Relaxed point defects in CaZnH2SiO5 (Cc)

Each is one defect in a periodic cell, named by the atoms that it adds and removes. Nearby atoms may have rearranged, and its site needn't be the most stable one. Unless it was free, the lattice is the bulk crystal's, which may come from another functional.

O in place of one Si atom (Ca8H16O41Si7Zn8, charge -1, atomic moments summing to 0.9 μB), loosely relaxed in r2SCAN:
80
Lattice="-10.2225 0 0.002 -3.7972 7.931 5.2687 3.7972 7.931 -5.2687" pbc="T T T"
O -5.136 7.282 -4.088
O -0.026 7.392 -4.119
H -4.244 7.758 -3.946
H 0.843 7.847 -3.877
O -2.898 8.579 -3.784
O 2.201 8.682 -3.555
O -5.013 10.124 -3.605
O 0.075 10.272 -3.544
Si -3.406 10.059 -3.282
Si 1.669 10.176 -3.208
Ca -6.972 6.799 -2.595
Ca -1.848 6.837 -2.6
H -5.509 9.232 -2.156
H -0.453 9.287 -2.117
O -3.008 10.379 -1.779
O -5.519 12.552 -1.732
O -8.405 4.601 -1.588
O -8.303 10.542 -1.64
O -0.628 12.641 -1.461
O -3.378 4.443 -1.36
O -5.733 8.582 -1.439
O -0.628 8.622 -1.411
H -4.883 8.066 -1.251
H 0.234 8.12 -1.258
O -3.551 7.109 -1.006
O -8.659 7.183 -1.041
O -8.315 13.786 -0.986
O -5.749 5.636 -0.95
O -0.603 5.654 -0.938
Zn -6.741 3.949 -0.758
O -3.155 13.609 -0.778
Zn -1.584 3.969 -0.75
Si -9.217 5.707 -0.651
Zn -9.177 11.954 -0.653
O -6.902 14.001 -0.696
Si -4.152 5.664 -0.566
Si -1.551 13.687 -0.536
Ca -5.006 1.28 0.042
Ca -7.63 9.031 0.026
Ca -2.58 9.122 -0.011
Zn -4.724 12.387 -0.047
Ca -10.22 1.171 0.063
H -1.131 6.614 0.429
H -8.778 14.583 0.437
H -6.277 6.537 0.453
H -3.588 14.644 0.453
O -8.916 5.339 0.888
O -6.374 3.221 1.022
O -3.993 5.404 1.031
O -1.236 13.329 1.017
O -1.257 3.276 1.097
O -3.812 11.037 1.089
O -8.916 11.226 1.142
O -6.478 7.182 1.18
O -1.339 7.262 1.151
H -10.695 7.722 1.365
H -5.61 7.659 1.372
O -5.828 13.022 1.397
O -9.268 8.623 1.63
O -4.239 8.558 1.614
O -1.17 10.213 1.596
O -6.345 10.099 1.68
Zn -2.209 11.866 1.846
Zn -9.779 3.879 1.901
Zn -4.843 3.947 2.036
Si -4.749 10.039 2.026
Si -9.813 10.105 1.997
Zn -7.211 11.882 1.961
Ca -3.236 6.829 2.614
Ca -8.31 6.604 2.705
H -6.894 9.153 3.021
H -12.061 9.375 2.983
O -9.65 10.417 3.579
O -4.544 10.411 3.593
O -12.313 8.757 3.717
O -7.097 8.533 3.774
H -11.476 8.246 3.918
O -10.261 7.241 4.017
H -6.223 8.087 4.008
O -4.815 7.238 4.325

O in place of one Si atom (Ca8H16O41Si7Zn8, charge -3, atomic moments summing to 0.9 μB), loosely relaxed in r2SCAN:
80
Lattice="-10.2225 0 0.002 -3.7972 7.931 5.2687 3.7972 7.931 -5.2687" pbc="T T T"
O -5.24 7.245 -4.071
O 0.083 7.356 -4
H -4.385 7.689 -3.906
H 0.954 7.82 -3.797
O -2.823 8.678 -3.753
O -5.017 10.12 -3.692
O 0.07 10.276 -3.554
O 2.227 8.703 -3.548
Si -3.435 10.094 -3.266
Si 1.665 10.187 -3.209
Ca -1.896 6.86 -2.722
Ca -6.916 6.773 -2.646
H -5.528 9.22 -2.163
H -0.483 9.293 -2.134
O -5.657 12.551 -1.764
O -3.14 10.387 -1.735
O -8.416 4.6 -1.607
O -8.361 10.5 -1.629
O -5.738 8.598 -1.42
O -0.668 8.629 -1.427
O -0.773 12.483 -1.443
O -3.403 4.407 -1.328
H -4.895 8.069 -1.265
H 0.193 8.128 -1.282
O -8.661 7.196 -1.085
O -0.616 5.655 -0.991
O -3.544 7.098 -1.021
O -5.748 5.624 -0.925
O -8.509 13.761 -0.857
Zn -1.577 3.956 -0.766
Zn -6.768 3.946 -0.748
Si -9.229 5.726 -0.696
Zn -9.128 12.012 -0.669
O -3.196 13.551 -0.721
Si -4.146 5.661 -0.56
Si -1.589 13.613 -0.557
O -5.602 14.938 -0.367
Zn -4.859 12.38 -0.117
Ca -7.65 9.026 0.025
Ca -2.619 9.123 -0.022
H -8.656 14.27 -0.005
Ca -10.195 1.036 0.075
Ca -4.971 1.284 0.058
H -1.135 6.631 0.391
H -6.3 6.518 0.484
H -3.543 14.638 0.526
O -8.929 5.355 0.835
O -3.974 5.419 1.039
O -1.262 13.301 1.009
O -6.416 3.298 1.059
O -1.294 3.305 1.099
O -1.33 7.281 1.112
O -3.866 11.031 1.096
O -8.946 11.203 1.147
O -6.505 7.166 1.203
H -10.675 7.74 1.319
H -5.63 7.619 1.41
O -5.882 12.974 1.414
O -4.23 8.534 1.639
O -9.306 8.623 1.57
O -1.21 10.208 1.613
O -6.367 10.065 1.693
Zn -2.268 11.869 1.82
Zn -9.77 3.872 1.882
Zn -4.845 3.96 2.026
Si -4.769 10.013 2.034
Si -9.843 10.093 1.987
Zn -7.271 11.871 1.953
Ca -3.146 6.778 2.694
Ca -8.382 6.486 2.793
H -6.889 9.111 3.023
H -12.058 9.362 2.993
O -9.667 10.43 3.568
O -4.556 10.37 3.608
O -12.317 8.748 3.726
O -7.087 8.504 3.782
O -10.142 7.536 3.917
H -6.22 8.009 3.981
H -11.462 8.314 4.032
O -4.882 7.17 4.265

Ca in place of one O atom (Ca9H16O39Si8Zn8, charge +2), loosely relaxed in r2SCAN:
80
Lattice="-10.2225 0 0.002 -3.7972 7.931 5.2687 3.7972 7.931 -5.2687" pbc="T T T"
O -5.136 7.34 -4.141
O -0.025 7.289 -4.044
H -4.271 7.812 -3.93
H 0.832 7.764 -3.83
O -2.955 8.719 -3.572
O 2.269 8.699 -3.639
O -5.121 10.346 -3.609
O 0.076 10.231 -3.508
Si 1.682 10.15 -3.245
Si -3.531 10.185 -3.21
Ca -6.938 6.811 -2.656
Ca -1.919 6.784 -2.657
H -0.487 9.274 -2.228
O -8.189 10.448 -1.653
O -5.82 2.549 -1.596
O -3.309 4.634 -1.599
O -3.502 10.455 -1.58
O -0.696 8.627 -1.498
O -0.657 12.532 -1.472
O -5.724 12.611 -1.539
O -8.476 4.508 -1.411
H 0.146 8.081 -1.381
Ca -5.875 10.286 -1.356
H -5.805 8.203 -1.272
O -8.728 7.18 -1.195
H -4.58 7.724 -1.197
O -3.689 7.187 -1.061
O -0.657 5.645 -0.966
O -8.211 13.552 -0.987
O -5.777 5.594 -0.946
O -3.029 13.71 -0.925
Zn -1.658 3.985 -0.732
Si -9.271 5.749 -0.671
Zn -9.199 11.884 -0.677
Zn -6.77 3.938 -0.624
Si -4.19 5.634 -0.641
Zn -3.94 12.122 -0.569
Si -6.631 13.692 -0.608
Si -1.427 13.689 -0.563
Ca -10.183 1.209 -0.043
Ca -5.064 1.164 0.084
Ca -7.949 8.838 0.147
Ca -2.446 9.133 0.057
H -1.13 6.602 0.414
H -8.743 14.617 0.412
H -6.274 6.592 0.455
H -3.593 14.608 0.483
O -3.847 5.379 0.915
O -8.991 5.624 0.93
O -6.391 13.303 0.949
O -1.244 13.311 1.002
O -1.313 3.354 1.105
O -1.344 7.262 1.122
O -6.235 10.273 1.066
O -8.965 11.104 1.125
O -6.437 3.373 1.244
O -6.447 7.229 1.193
O -3.8 11.26 1.165
H -5.586 7.728 1.331
H -10.694 7.687 1.404
O -4.174 8.656 1.546
Zn -9.875 4.181 1.731
O -11.434 10.21 1.73
O -9.38 8.585 1.787
Zn -7.288 11.832 1.842
Zn -4.715 3.987 1.949
Si -4.794 10.119 1.853
Zn -2.137 11.905 1.988
Si -9.854 10.105 2.115
Ca -3.128 6.791 2.632
Ca -8.21 6.828 2.756
H -11.939 9.256 3.04
O -4.943 10.373 3.459
H -6.452 9.413 3.639
O -12.149 8.612 3.769
O -6.931 8.601 3.928
H -11.283 8.163 4.003
H -6.141 8.014 4.137
O -9.872 7.239 4.338
O -4.656 7.212 4.31

Ca in place of one O atom (Ca9H16O39Si8Zn8, charge +4), loosely relaxed in r2SCAN:
80
Lattice="-10.2225 0 0.002 -3.7972 7.931 5.2687 3.7972 7.931 -5.2687" pbc="T T T"
O 0.075 7.302 -4.063
O -5.162 7.385 -4.006
H 0.925 7.787 -3.851
H -4.217 7.688 -3.836
O 2.357 8.689 -3.492
H -5.345 9.152 -3.474
O 0.106 10.18 -3.452
O -5.095 10.097 -3.436
O -2.912 8.586 -3.301
Si 1.702 10.129 -3.141
Si -3.421 10.09 -3.029
Ca -1.638 6.621 -2.61
Ca -7.091 6.683 -2.621
H -0.409 9.207 -2.149
H -3.8 7.541 -1.777
O -8.191 10.5 -1.566
O -5.857 2.529 -1.482
O -3.335 4.455 -1.478
O -8.393 4.54 -1.373
O -0.601 8.578 -1.401
O -3.546 10.439 -1.441
O -0.707 12.495 -1.45
O -5.853 12.554 -1.396
H 0.231 7.995 -1.293
Ca -5.904 10.224 -1.083
O -5.717 5.623 -1.011
O -8.739 7.131 -1.025
O -3.433 7.055 -1.02
O -8.324 13.58 -0.867
O -3.095 13.684 -0.949
O -0.614 5.539 -0.815
Zn -1.656 3.904 -0.669
Si -4.147 5.568 -0.612
Zn -9.284 11.903 -0.567
Si -1.498 13.644 -0.567
Zn -6.729 3.962 -0.53
Si -9.233 5.67 -0.529
Zn -4 12.13 -0.473
Si -6.747 13.68 -0.464
H -6 7.049 -0.389
O -6.052 8.034 -0.193
Ca -0.124 1.158 -0.135
Ca -2.368 9.076 0.114
Ca -5.09 1.131 0.163
Ca -8.192 8.96 0.195
H -3.514 14.633 0.444
H -1.13 6.549 0.49
H -5.301 8.215 0.515
H -8.883 14.661 0.513
O -3.914 5.384 0.965
O -1.33 13.268 1.001
O -8.923 5.464 1.064
O -6.515 13.306 1.092
O -1.291 3.312 1.183
O -1.354 7.175 1.225
O -6.339 10.292 1.224
O -9.087 11.062 1.211
O -6.442 3.252 1.326
O -3.937 11.384 1.283
H -10.727 7.648 1.516
O -4.218 8.723 1.455
O -9.479 8.559 1.915
O -11.536 10.177 1.858
Si -4.849 10.152 1.917
Zn -7.412 11.812 1.942
Zn -4.685 3.937 1.987
Zn -10.121 4.328 1.957
Zn -2.209 11.882 2.05
Si -9.954 10.087 2.247
Ca -3.199 6.792 2.651
Ca -8.367 6.793 2.872
H -12.02 9.245 3.135
H -6.712 9.357 3.46
O -4.909 10.32 3.526
O -7.036 8.529 3.86
O -12.235 8.583 3.853
H -6.186 8.021 4.051
H -11.373 8.135 4.092
O -4.749 7.183 4.319
O -9.942 7.207 4.466

Ca in place of one O atom (Ca9H16O39Si8Zn8, charge -2), loosely relaxed in r2SCAN:
80
Lattice="-10.2225 0 0.002 -3.7972 7.931 5.2687 3.7972 7.931 -5.2687" pbc="T T T"
O -5.305 6.995 -4.095
O -0.115 7.353 -4.133
H -4.396 7.401 -3.885
H 0.757 7.832 -3.907
O -3.082 8.164 -3.619
O 2.059 8.688 -3.61
O -0.01 10.36 -3.622
Si -3.735 9.594 -3.25
O -5.366 9.587 -3.246
Si 1.587 10.206 -3.248
Ca -1.847 6.624 -2.682
Ca -6.998 6.814 -2.507
H -5.698 9.136 -2.176
H -0.55 9.315 -2.232
O -3.239 10.211 -1.817
O -5.599 2.708 -1.62
O -3.124 4.721 -1.609
O -8.45 10.483 -1.644
O -0.828 2.385 -1.545
O -0.431 5.395 -1.452
O -0.71 8.631 -1.535
H 0.18 8.178 -1.366
O -0.811 12.579 -1.431
O -8.146 4.762 -1.298
O -5.902 8.599 -1.181
O -8.749 7.303 -1.074
O -5.523 5.761 -0.965
O -3.348 7.26 -0.96
H -5.051 8.151 -0.98
O -8.428 13.619 -0.925
Si -6.781 13.611 -0.893
O -3.271 13.612 -0.807
Si -9.285 5.815 -0.701
Zn -9.374 11.899 -0.714
Zn -1.518 3.984 -0.616
Si -3.932 5.807 -0.617
Ca -4.563 11.74 -0.621
Si -1.664 13.675 -0.522
Zn -6.427 4.062 -0.41
Ca -10.259 1.062 0.13
Ca -5.245 1.143 0.078
Ca -7.737 9.111 0.054
Ca -2.458 9.083 0.055
H -8.934 14.331 0.39
H -3.699 14.611 0.426
H -6.215 6.654 0.506
O -6.291 13.078 0.619
O -7.124 2.48 0.67
O -3.583 5.398 0.917
O -9.608 5.811 0.88
H -0.752 6.644 1.014
O -8.969 11.288 1.117
O -1.413 13.368 1.064
O -1.226 3.338 1.204
O -6.47 7.312 1.198
O -1.289 7.43 1.338
O -3.731 11.098 1.334
H -5.605 7.803 1.4
H -10.729 8.001 1.608
O -6.269 10.24 1.637
O -4.223 8.581 1.662
O -9.255 8.762 1.745
Zn -4.894 4.159 1.798
O -11.377 10.29 1.841
Zn -7.31 4.257 1.943
Zn -7.276 11.921 1.881
Si -4.712 10.054 2.133
Si -9.774 10.249 2.134
Zn -9.816 4.33 2.244
Zn -2.179 11.946 2.165
Ca -3.239 6.789 2.69
Ca -8.309 6.856 2.676
H -12.004 9.287 3.173
H -6.902 9.291 3.169
O -12.253 8.596 3.837
O -7.11 8.613 3.848
H -11.393 8.105 4.036
H -6.239 8.144 4.062
O -10.034 7.219 4.201
O -4.898 7.212 4.32

Ca in place of one O atom (Ca9H16O39Si8Zn8, charge +3, atomic moments summing to 0.6 μB), loosely relaxed in r2SCAN:
80
Lattice="-10.2225 0 0.002 -3.7972 7.931 5.2687 3.7972 7.931 -5.2687" pbc="T T T"
O -5.164 7.316 -4.064
O 0.052 7.314 -4.09
H -4.288 7.8 -3.913
H 0.902 7.815 -3.889
O 2.29 8.709 -3.58
O -5.129 10.311 -3.574
O -2.994 8.656 -3.477
O 0.08 10.235 -3.523
Si -3.537 10.16 -3.182
Si 1.681 10.17 -3.237
Ca -7.059 6.724 -2.693
Ca -1.731 6.717 -2.686
H -0.469 9.289 -2.221
H -3.909 7.609 -1.883
O -5.831 2.578 -1.557
O -3.315 4.587 -1.593
O -3.523 10.431 -1.554
O -8.201 10.491 -1.648
O -0.669 8.647 -1.484
O -5.766 12.559 -1.514
O -0.648 12.563 -1.519
O -8.413 4.589 -1.444
H 0.171 8.088 -1.374
Ca -5.89 10.25 -1.329
O -8.749 7.212 -1.146
O -3.538 7.17 -1.102
O -5.755 5.659 -1.001
O -3.05 13.697 -0.986
O -0.628 5.612 -0.93
O -8.227 13.572 -0.934
Zn -1.65 3.963 -0.742
Si -4.17 5.639 -0.682
Zn -9.229 11.917 -0.654
Zn -6.755 3.975 -0.6
Si -9.249 5.757 -0.636
H -6.135 8.048 -0.628
Zn -3.964 12.121 -0.577
Si -6.636 13.68 -0.587
Si -1.455 13.683 -0.602
Ca -10.193 1.201 -0.028
Ca -5.091 1.161 0.098
Ca -2.429 9.136 0.076
Ca -8.148 8.969 0.164
H -6.201 6.593 0.387
H -1.135 6.59 0.438
H -3.54 14.649 0.417
H -8.781 14.581 0.493
O -3.887 5.44 0.89
O -6.388 7.412 0.924
O -8.937 5.587 0.952
O -6.386 13.301 0.973
O -1.292 13.267 0.954
O -1.306 3.352 1.101
O -1.361 7.251 1.14
O -6.289 10.271 1.066
O -9.023 11.107 1.147
O -6.425 3.313 1.244
H -5.457 7.856 1.199
O -3.842 11.255 1.159
H -10.722 7.685 1.442
O -4.247 8.638 1.495
Zn -9.874 4.165 1.757
Si -4.839 10.119 1.841
O -11.485 10.211 1.789
Zn -7.323 11.84 1.836
Zn -4.7 3.992 1.922
O -9.441 8.598 1.851
Zn -2.198 11.896 1.991
Si -9.905 10.125 2.17
Ca -3.128 6.78 2.66
Ca -8.202 6.866 2.736
H -11.959 9.247 3.08
O -4.938 10.352 3.45
H -6.496 9.428 3.623
O -12.16 8.591 3.802
O -6.952 8.606 3.915
H -11.294 8.138 4.018
H -6.145 8.037 4.125
O -9.853 7.216 4.346
O -4.692 7.222 4.316

Ca in place of one O atom (Ca9H16O39Si8Zn8, charge -1, atomic moments summing to 0.6 μB), loosely relaxed in r2SCAN:
80
Lattice="-10.2225 0 0.002 -3.7972 7.931 5.2687 3.7972 7.931 -5.2687" pbc="T T T"
O -5.317 7.112 -4.074
O -0.13 7.324 -4.088
H -4.401 7.531 -3.857
H 0.732 7.803 -3.857
O -3.129 8.262 -3.604
O 2.066 8.695 -3.579
O -0.039 10.339 -3.598
O -5.304 9.941 -3.327
Si -3.678 9.739 -3.235
Si 1.557 10.198 -3.22
Ca -1.91 6.644 -2.67
Ca -7.046 6.788 -2.525
H -5.697 9.208 -2.199
H -0.564 9.271 -2.187
O -3.226 10.236 -1.751
O -5.644 2.589 -1.66
O -3.192 4.707 -1.618
O -8.462 10.493 -1.627
O -0.87 2.394 -1.539
O -0.731 8.573 -1.509
O -8.245 4.683 -1.374
O -5.873 8.58 -1.361
O -0.767 12.629 -1.417
O -0.529 5.468 -1.319
H 0.158 8.116 -1.334
H -5.004 8.139 -1.165
O -8.751 7.244 -1.038
O -3.482 7.249 -0.983
O -5.609 5.679 -0.923
O -8.412 13.63 -0.908
Si -6.778 13.605 -0.874
O -3.243 13.654 -0.777
Si -9.3 5.759 -0.67
Zn -9.359 11.911 -0.674
Zn -6.543 3.982 -0.631
Zn -1.585 3.977 -0.621
Si -4.006 5.773 -0.617
Ca -4.518 11.787 -0.591
Si -1.636 13.707 -0.5
Ca -7.699 9.087 0.01
Ca -10.259 1.121 0.146
Ca -5.21 1.107 0.083
Ca -2.483 9.032 0.079
H -8.934 14.434 0.429
H -6.213 6.648 0.472
H -3.701 14.595 0.454
O -6.272 13.068 0.618
O -6.829 2.662 0.794
O -3.621 5.391 0.915
O -9.438 5.622 0.934
H -0.837 6.52 0.997
O -6.452 7.346 1.131
O -8.973 11.278 1.129
O -1.374 13.356 1.069
O -1.291 3.34 1.207
O -1.27 7.335 1.335
H -5.574 7.8 1.364
O -3.748 11.09 1.352
H -10.669 7.889 1.536
O -9.262 8.71 1.646
O -6.271 10.219 1.607
O -4.213 8.574 1.688
O -11.382 10.233 1.775
Zn -4.808 4.141 1.898
Zn -7.268 11.893 1.866
Zn -7.152 4.46 1.953
Si -4.728 10.043 2.14
Si -9.782 10.182 2.071
Zn -2.164 11.903 2.081
Zn -9.946 4.221 2.293
Ca -3.244 6.791 2.718
Ca -8.28 6.905 2.657
H -11.986 9.278 3.145
H -6.885 9.307 3.203
O -12.224 8.634 3.86
O -7.093 8.618 3.868
H -11.378 8.123 4.04
H -6.212 8.151 4.082
O -9.998 7.188 4.187
O -4.89 7.249 4.345

Zn in place of one O atom (Ca8H16O39Si8Zn9, charge +2), loosely relaxed in r2SCAN:
80
Lattice="-10.2225 0 0.002 -3.7972 7.931 5.2687 3.7972 7.931 -5.2687" pbc="T T T"
O -0.021 7.268 -4.17
O -5.303 7.22 -4.142
H 0.848 7.756 -3.95
H -4.439 7.64 -3.947
O 2.138 8.63 -3.586
O 0.022 10.22 -3.606
O -3.031 8.61 -3.349
Si 1.612 10.121 -3.217
Si -3.61 10.196 -3.147
Ca -1.615 6.487 -2.627
Ca -7.073 6.781 -2.584
H -3.282 8.109 -2.505
H -0.414 9.152 -2.319
O -5.798 2.6 -1.571
O -0.601 8.485 -1.605
O -8.43 10.487 -1.645
O -8.289 4.689 -1.468
O -3.19 4.705 -1.539
O -3.559 10.332 -1.5
O -0.743 12.549 -1.522
O -5.867 12.659 -1.506
H 0.294 8.017 -1.361
H -6.148 8.773 -1.414
O -3.476 7.288 -1.112
O -8.338 13.63 -0.953
O -3.174 13.594 -0.99
O -0.551 5.546 -0.856
O -5.667 5.723 -0.945
O -8.715 7.222 -0.943
Zn -1.587 3.875 -0.701
Si -4.063 5.788 -0.652
Zn -4.813 8.733 -0.666
Zn -9.29 11.936 -0.682
Si -1.574 13.697 -0.657
Zn -6.672 4.02 -0.579
Zn -4.238 12.012 -0.615
Si -6.746 13.733 -0.594
Si -9.183 5.716 -0.528
Ca -0.036 1.146 0.047
Ca -2.088 9.179 0.038
Ca -5.077 1.159 0.065
Ca -7.852 9.139 0.105
H -8.91 14.497 0.397
H -3.616 14.575 0.35
H -6.277 6.608 0.461
H -1.058 6.571 0.513
O -3.848 5.512 0.932
O -1.332 13.404 0.925
O -8.919 5.387 1.031
O -6.528 13.383 0.975
O -1.33 3.269 1.132
O -6.534 7.262 1.166
O -1.271 7.262 1.191
O -4.153 8.883 1.227
O -9.041 11.237 1.159
O -6.39 3.217 1.262
O -3.993 11.548 1.259
H -10.624 7.739 1.446
H -5.698 7.669 1.475
O -8.891 2.343 1.552
O -6.365 10.266 1.599
O -9.411 8.69 1.734
O -11.479 10.326 1.799
Zn -4.667 4.011 1.891
Si -4.769 10.259 1.941
Zn -7.382 11.929 1.922
Zn -9.915 3.974 1.96
Zn -2.219 12.022 1.958
Si -9.882 10.195 2.139
Ca -8.344 6.808 2.73
Ca -3.128 6.844 2.652
H -12.016 9.35 3.148
H -6.875 9.3 3.103
O -4.554 10.351 3.541
O -12.212 8.64 3.808
O -7.07 8.628 3.796
H -6.192 8.149 3.971
H -11.333 8.182 4.01
O -4.843 7.239 4.159
O -9.995 7.295 4.348

Zn in place of one O atom (Ca8H16O39Si8Zn9, charge +4), loosely relaxed in r2SCAN:
80
Lattice="-10.2225 0 0.002 -3.7972 7.931 5.2687 3.7972 7.931 -5.2687" pbc="T T T"
O 0.035 7.265 -4.163
O -5.342 7.203 -4.107
H -4.459 7.579 -3.902
H 0.882 7.734 -3.937
O 0.062 10.176 -3.589
O 2.357 8.747 -3.469
O -5.241 10.208 -3.547
O -3.131 8.533 -3.218
Si 1.645 10.183 -3.153
H -5.906 9.694 -3.062
Si -3.661 10.089 -2.978
Ca -1.589 6.462 -2.615
Ca -7.145 6.687 -2.629
H -3.356 7.978 -2.377
H -0.403 9.145 -2.343
O -0.769 2.471 -1.639
O -0.613 8.489 -1.622
O -8.408 10.545 -1.584
O -5.758 2.625 -1.472
O -3.199 4.631 -1.505
O -5.92 12.702 -1.477
O -8.293 4.71 -1.428
H 0.28 8.014 -1.376
O -0.857 12.318 -1.427
O -3.804 10.21 -1.342
O -3.539 7.207 -1.083
O -8.729 7.25 -0.958
O -3.226 13.547 -0.992
O -5.698 5.649 -0.932
O -8.394 13.655 -0.896
O -0.556 5.579 -0.787
Si -1.619 13.585 -0.679
Zn -1.578 3.907 -0.637
Si -4.058 5.688 -0.618
Zn -9.321 11.959 -0.599
Zn -6.781 3.928 -0.491
Si -9.181 5.753 -0.506
Zn -4.346 12.044 -0.504
Si -6.802 13.755 -0.532
Zn -4.651 8.637 -0.307
H -6.048 6.518 -0.249
Ca -0.118 0.979 -0.101
Ca -5.024 1.137 0.073
Ca -7.95 9.188 0.14
Ca -1.945 9.316 0.091
O -6.214 7.613 0.337
H -8.961 14.476 0.422
H -3.557 14.555 0.368
H -1.027 6.64 0.46
O -1.381 13.384 0.917
O -8.853 5.413 1.049
O -3.942 5.45 0.978
O -6.543 13.359 1.014
O -1.372 3.401 1.221
O -1.239 7.306 1.171
H -5.882 7.544 1.249
O -9.004 11.227 1.23
O -6.546 3.149 1.403
O -3.892 8.963 1.444
O -4.02 11.635 1.358
H -10.599 7.777 1.46
O -6.269 10.187 1.582
O -9.405 8.703 1.82
Zn -4.701 3.931 1.949
O -11.44 10.374 1.913
Zn -7.302 11.849 1.941
Zn -10.062 4.233 1.972
Si -4.694 10.284 2.028
Zn -2.228 12.022 2.015
Si -9.85 10.22 2.239
Ca -3.071 6.865 2.597
Ca -8.441 6.801 2.817
H -6.813 9.229 3.013
H -12.008 9.355 3.19
O -7.04 8.537 3.686
H -6.184 8.027 3.862
O -12.203 8.652 3.859
O -4.851 7.093 4.066
H -11.326 8.196 4.08
O -10.029 7.316 4.441

Zn in place of one O atom (Ca8H16O39Si8Zn9, charge -2), loosely relaxed in r2SCAN:
80
Lattice="-10.2225 0 0.002 -3.7972 7.931 5.2687 3.7972 7.931 -5.2687" pbc="T T T"
O -0.083 7.218 -4.146
O -5.101 7.282 -4.062
H 0.817 7.726 -3.96
H -4.22 7.765 -3.899
O 2.006 8.529 -3.715
O -2.85 8.635 -3.685
O 0.099 10.226 -3.523
Si -3.26 10.187 -3.423
Si 1.682 10.037 -3.2
H -6.261 9.215 -2.861
Ca -1.841 6.783 -2.64
Ca -6.936 6.924 -2.529
H -0.462 9.266 -2.161
O -2.953 10.542 -1.871
O -5.827 2.557 -1.689
O -5.847 12.933 -1.661
O -0.679 2.495 -1.581
O -8.341 10.353 -1.604
O -3.238 4.556 -1.454
O -8.323 4.688 -1.51
O -0.661 8.595 -1.457
Zn -5.643 9.706 -1.488
O -0.639 12.578 -1.448
H 0.211 8.122 -1.262
O -3.367 7.142 -1.001
O -8.674 7.236 -0.962
O -0.564 5.626 -0.942
O -5.629 5.684 -0.939
O -3.158 13.423 -0.868
O -8.316 13.627 -0.903
H -5.949 8.284 -0.793
Zn -4.377 11.638 -0.756
Zn -6.673 4.015 -0.708
Zn -9.19 11.872 -0.701
Zn -1.545 3.947 -0.618
Si -9.194 5.744 -0.572
Si -4.033 5.742 -0.583
Si -1.568 13.631 -0.55
Si -6.715 13.796 -0.597
Ca -2.609 9.095 -0.051
Ca -4.98 1.214 0.024
Ca -10.119 1.176 0.141
Ca -7.726 9.026 0.223
H -3.687 14.451 0.443
H -6.211 6.611 0.532
H -1.155 6.632 0.453
H -8.745 14.549 0.485
O -6.059 3.25 0.961
O -8.953 5.432 0.991
O -3.788 5.432 0.999
O -6.473 13.34 0.952
O -1.252 13.37 1.028
O -8.477 2.56 1.123
O -8.942 11.13 1.11
O -1.205 3.183 1.184
O -1.353 7.281 1.17
O -3.895 11.275 1.235
O -6.411 7.155 1.335
H -10.702 7.729 1.405
H -5.581 7.703 1.47
O -1.232 10.239 1.636
O -9.374 8.599 1.725
O -4.162 8.66 1.678
O -6.332 10.179 1.839
Zn -2.214 11.942 1.931
Zn -9.68 3.838 2.011
Zn -4.627 3.99 2.003
Si -9.883 10.111 2.038
Zn -7.287 11.883 1.954
Si -4.71 10.126 2.104
Ca -3.18 6.827 2.706
Ca -8.295 6.73 2.784
H -6.797 9.217 3.127
H -12.018 9.275 3.085
O -7.014 8.545 3.832
O -12.189 8.607 3.788
H -6.135 8.062 4.048
H -11.279 8.196 4.04
O -4.856 7.19 4.292
O -10.014 7.381 4.378

Zn in place of one O atom (Ca8H16O39Si8Zn9, charge -4), loosely relaxed in r2SCAN:
80
Lattice="-10.2225 0 0.002 -3.7972 7.931 5.2687 3.7972 7.931 -5.2687" pbc="T T T"
O -0.082 7.136 -4.134
H 0.809 7.616 -3.968
O -5.31 7.43 -3.875
O 2.068 8.48 -3.745
H -4.427 7.765 -3.634
O -2.687 8.71 -3.606
Si 1.54 9.988 -3.441
Si -3.326 10.158 -3.314
Ca -7.027 6.78 -2.586
Ca -1.866 6.86 -2.488
O 1.22 10.097 -1.843
O -0.577 2.53 -1.652
O -3.175 10.455 -1.723
O -8.289 4.659 -1.587
H -0.052 9.331 -1.614
H -5.762 9.574 -1.58
O -3.175 4.736 -1.45
O -0.539 12.57 -1.517
O -5.863 8.601 -1.347
O -0.642 8.56 -1.274
Zn -6.526 11.856 -1.257
H -4.955 8.18 -1.22
O -8.647 7.192 -0.979
O -3.585 7.298 -0.976
H 0.126 7.956 -1.05
O -3.071 13.474 -1.027
O -0.525 5.594 -0.919
O -5.678 5.683 -0.935
Zn -8.869 11.951 -0.884
Zn -4.318 11.846 -0.799
Zn -1.629 3.902 -0.713
Zn -6.646 3.986 -0.673
Si -1.492 13.621 -0.651
Si -9.151 5.695 -0.618
Si -4.072 5.787 -0.599
O -8.558 14.182 -0.59
Si -6.881 13.93 -0.462
Ca -5.055 1.133 -0.057
Ca -7.72 9.143 0.029
Ca -2.562 9.133 0.021
Ca -10.148 1.132 0.064
H -3.7 14.403 0.426
H -8.882 14.712 0.436
H -6.272 6.616 0.47
H -1.079 6.58 0.496
O -8.814 5.337 0.909
O -1.301 13.335 0.941
O -1.204 3.012 0.979
O -3.884 5.529 0.999
O -3.681 2.411 1.145
O -6.255 3.389 1.136
O -8.998 11.137 1.059
O -3.807 11.127 1.137
Zn -6.979 11.828 1.088
O -6.49 7.249 1.199
O -1.296 7.261 1.178
O -6.709 13.797 1.191
O -8.579 2.306 1.257
H -5.625 7.705 1.408
H -10.65 7.75 1.383
O -1.206 10.201 1.636
O -9.321 8.605 1.667
O -4.174 8.603 1.651
Zn -9.711 3.819 1.88
Zn -4.577 3.958 1.93
O -6.304 10.135 1.878
Zn -2.183 11.892 1.873
Si -9.832 10.12 2.007
Si -4.684 10.081 2.078
Ca -8.388 6.642 2.742
Ca -3.117 6.826 2.697
H -11.987 9.385 3.006
H -6.837 9.17 3.077
O -9.665 10.458 3.585
O -12.195 8.726 3.713
O -7.056 8.468 3.761
H -11.313 8.272 3.947
H -6.174 8.004 3.975
O -4.831 7.2 4.226
O -10.017 7.408 4.244
